Relaxed point defects in NaBiS2 (R-3m)

Each is one defect in a periodic cell, named by the atoms that it adds and removes. Nearby atoms may have rearranged, and its site needn't be the most stable one. Unless it was free, the lattice is the bulk crystal's, which may come from another functional.

One interstitial H atom (Bi12HNa12S24, charge +1), loosely relaxed in r2SCAN:
49
Lattice="-8.0876 2.3347 -6.7484 -2.0219 -8.1714 -6.7484 -10.1095 1.1673 6.7484" pbc="T T T"
Bi -10.159 -3.4 -10.266
S -6.115 -5.839 -8.54
H -8.906 -5.098 -8.469
S -8.118 -2.379 -8.541
S -12.13 -2.308 -8.526
S -10.066 -5.81 -8.363
Na -16.166 -4.651 -6.767
Na -4.09 -4.666 -6.779
Na -10.092 -1.196 -6.784
Na -6.086 -1.206 -6.776
Na -12.158 -4.617 -6.717
Na -7.968 -4.603 -6.533
S -8.092 -6.999 -4.973
S -4.071 -7.006 -5.031
S -18.206 -3.505 -5.015
S -14.136 -3.488 -4.991
S -10.107 -3.508 -4.973
S -6.032 -3.483 -4.958
S -12.085 0.027 -5.013
S -8.102 -0.022 -5.027
Bi -10.211 1.112 -3.516
Bi -6.005 1.084 -3.506
Bi -14.139 -5.827 -3.369
Bi -10.106 -5.833 -3.397
Bi -6.078 -5.846 -3.363
Bi -16.199 -2.347 -3.387
Bi -8.104 -2.337 -3.365
Bi -12.15 -2.364 -3.343
Bi -4.058 -2.338 -3.33
Bi -14.189 1.168 -3.343
S -12.159 -4.657 -1.764
S -8.099 -4.674 -1.765
S -14.164 -1.171 -1.762
S -6.045 -1.173 -1.777
S -2.006 -1.156 -1.764
S -10.105 -1.144 -1.773
S -16.183 2.308 -1.764
S -12.115 2.331 -1.772
Na -10.09 -3.498 -0.021
Na -6.092 -3.516 -0.015
Na -8.055 -0.051 0.034
Na -12.118 0.012 -0.04
Na -4.062 0.031 -0.036
Na -0.009 -0.004 -0.012
S -12.132 -2.355 1.721
S -14.173 1.181 1.726
S -8.068 -2.329 1.757
S -10.119 1.159 1.757
Bi -10.095 -1.157 3.38

One interstitial H atom (Bi12HNa12S24, charge -1), loosely relaxed in r2SCAN:
49
Lattice="-8.0876 2.3347 -6.7484 -2.0219 -8.1714 -6.7484 -10.1095 1.1673 6.7484" pbc="T T T"
Na -10.104 -5.836 -13.484
Bi -10.112 -3.518 -10.069
S -12.143 -2.372 -8.565
S -10.153 -5.858 -8.461
S -6.076 -5.819 -8.455
S -8.078 -2.349 -8.455
Na -8.167 -4.716 -6.753
Na -10.128 -1.151 -6.786
Na -12.166 -4.663 -6.748
Na -16.163 -4.599 -6.748
S -8.125 -7.044 -4.996
S -4.037 -6.96 -4.987
S -18.213 -3.513 -4.987
S -14.144 -3.468 -4.988
S -10.158 -3.516 -4.997
S -12.106 0.014 -5.012
S -8.045 -0.02 -4.987
S -6.33 -3.655 -4.945
Bi -4.036 -2.334 -3.965
Bi -10.103 -5.829 -3.379
Bi -16.184 -2.338 -3.407
Bi -12.132 -2.342 -3.396
Bi -14.161 1.17 -3.397
Bi -10.122 1.159 -3.351
Bi -14.129 -5.824 -3.282
Bi -6.05 -5.845 -3.313
Bi -8.089 -2.318 -3.314
Bi -6.082 1.172 -3.319
S -14.184 -1.187 -1.835
S -6.105 -1.16 -1.815
S -1.972 -1.136 -1.784
S -8.086 -4.667 -1.715
S -12.074 -4.611 -1.714
S -10.167 -1.125 -1.727
S -12.124 2.267 -1.728
S -16.097 2.356 -1.714
Na -10.045 -3.527 0
Na -6.003 -3.47 -0.05
Na -14.162 -3.439 -0.001
Na -16.128 -0.041 0.001
Na -12.19 -0.034 0.021
Na -8.1 -0.032 -0.002
Na -4.043 -0.024 -0.038
H -14.201 -1.194 0.88
S -11.882 -2.418 1.805
S -8.052 -2.345 1.757
S -10.12 1.16 1.805
S -14.099 1.424 1.807
Bi -10.089 -1.154 3.466

One interstitial H atom (Bi12HNa12S24, atomic moments summing to 0.7 μB), loosely relaxed in r2SCAN:
49
Lattice="-8.0876 2.3347 -6.7484 -2.0219 -8.1714 -6.7484 -10.1095 1.1673 6.7484" pbc="T T T"
Bi -10.139 -3.412 -10.252
S -6.051 -5.829 -8.513
S -12.136 -2.338 -8.527
S -8.072 -2.32 -8.514
S -9.873 -5.68 -8.409
H -8.73 -4.948 -8.321
Na -16.181 -4.675 -6.781
Na -12.144 -4.659 -6.767
Na -10.138 -1.166 -6.745
Na -7.92 -4.598 -6.439
S -12.375 -0.147 -5.113
S -8.073 -7.02 -5.006
S -4.028 -6.973 -4.988
S -14.191 -3.559 -5.007
S -18.203 -3.504 -5.036
S -10.106 -3.488 -5.01
S -8.055 -0.006 -4.989
S -6.013 -3.471 -4.942
Bi -6.008 1.115 -3.487
Bi -10.135 -5.851 -3.389
Bi -14.137 -5.815 -3.356
Bi -6.076 -5.85 -3.374
Bi -16.201 -2.346 -3.383
Bi -12.179 -2.32 -3.44
Bi -8.105 -2.336 -3.379
Bi -14.161 1.114 -3.439
Bi -10.127 1.151 -3.352
Bi -4.042 -2.324 -3.317
S -12.144 -4.704 -1.772
S -8.111 -4.683 -1.775
S -14.167 -1.177 -1.78
S -10.153 -1.184 -1.796
S -6.076 -1.159 -1.775
S -16.21 2.339 -1.774
S -12.165 2.309 -1.793
S -2.041 -1.177 -1.725
Na -6.169 -3.559 -0.052
Na -14.158 -3.499 -0.031
Na -10.116 -3.503 -0.034
Na -16.178 -0.007 -0.03
Na -12.128 0.006 -0.036
Na -8.093 -0.013 -0.014
Na -4.052 -0.028 0.009
Na -0.019 -0.016 -0.006
S -12.155 -2.328 1.717
S -8.154 -2.34 1.743
S -14.165 1.151 1.725
S -10.097 1.176 1.726
Bi -10.084 -1.163 3.397
